Relaxed structures: Au8Al3 with Pt on 13 of 32 Au sites

The cell and atoms relaxed within their starting symmetry. The learned potential PET-MAD chose the sites of any additives.

The crystal (Al12Au19Pt13), relaxed in r2SCAN:
44
Lattice="7.4956 -0.0235 0.0099 3.7279 6.4447 -0.0605 3.7595 2.0084 14.7015" pbc="T T T"
Al 7.449 0.012 0.114
Al 7.577 4.36 0.254
Pt 2.605 4.241 0.586
Pt 2.386 0.095 0.749
Au 6.092 2.123 0.727
Au 8.734 6.184 2.093
Au 8.499 2.423 2.25
Pt 3.819 2.348 2.281
Pt 6.409 4.337 2.496
Au 3.979 5.676 2.565
Al 6.431 6.747 3.27
Al 5.897 2.23 3.826
Al 10.095 3.841 3.889
Au 8.246 1.107 4.8
Au 9.394 6.263 4.804
Au 7.73 3.972 4.858
Pt 3.674 1.9 5.078
Au 4.909 4.489 5.119
Pt 6.155 2.078 6.609
Pt 9.914 4.04 6.598
Au 6.357 6.38 6.591
Al 11.159 6.254 6.965
Al 7.43 4.086 7.397
Al 3.793 2.183 7.648
Au 8.778 6.228 8.022
Au 8.59 1.919 8.125
Pt 4.975 4.381 8.063
Au 5.904 2.237 9.617
Au 10.038 3.816 9.598
Pt 11.209 6.359 9.595
Pt 6.954 7.512 9.796
Au 7.137 4.734 9.879
Al 4.787 4.444 10.921
Al 9.007 6.472 10.946
Al 8.674 1.558 11.237
Au 8.745 4.126 12.129
Au 3.606 2.479 12.193
Au 6.393 2.389 12.385
Au 6.439 6.057 12.379
Pt 11.121 6.142 12.391
Pt 8.801 1.921 13.938
Au 8.823 6.404 13.88
Pt 12.337 4.17 13.982
Al 7.357 4.074 14.414
